Relaxed crystal structures

Y3IrO6 (R-3), relaxed in PBE0:
{"group": "R-3", "cell": {"a": 9.457, "c": 10.573}, "sites": [["Y", "18f", 0.0436, 0.2662, 0.199], ["Ir", "3a", 0, 0, 0], ["Ir", "3b", 0, 0, 0.5], ["O", "18f", 0.029, 0.1887, 0.8837], ["O", "18f", 0.0294, 0.2084, 0.4034]]}
